Relaxed structures from a DFT study of gaseous BrF2; name: bromine difluoride

They can include metastable forms and fragments. An ion may have rearranged or come apart. Learned potentials proposed many of the starting structures.

The neutral form of BrF2 (1 Br and 2 F atoms, doublet), relaxed in ωB97X-D3(BJ):
3
pbc="F F F"
Br -0.066 0.189 -0.173
F -1.346 0.364 1.115
F 1.413 -0.553 -0.942

The cation of BrF2 (1 Br and 2 F atoms, charge +1, singlet), relaxed in ωB97X-D3(BJ):
3
pbc="F F F"
Br -0.242 0.435 -0.531
F -0.862 0.127 0.996
F 1.104 -0.562 -0.464

The anion of BrF2 (1 Br and 2 F atoms, charge -1, singlet), relaxed in ωB97X-D3(BJ):
3
pbc="F F F"
Br 0 0 0
F -1.012 1.655 0.277
F 1.013 -1.655 -0.277
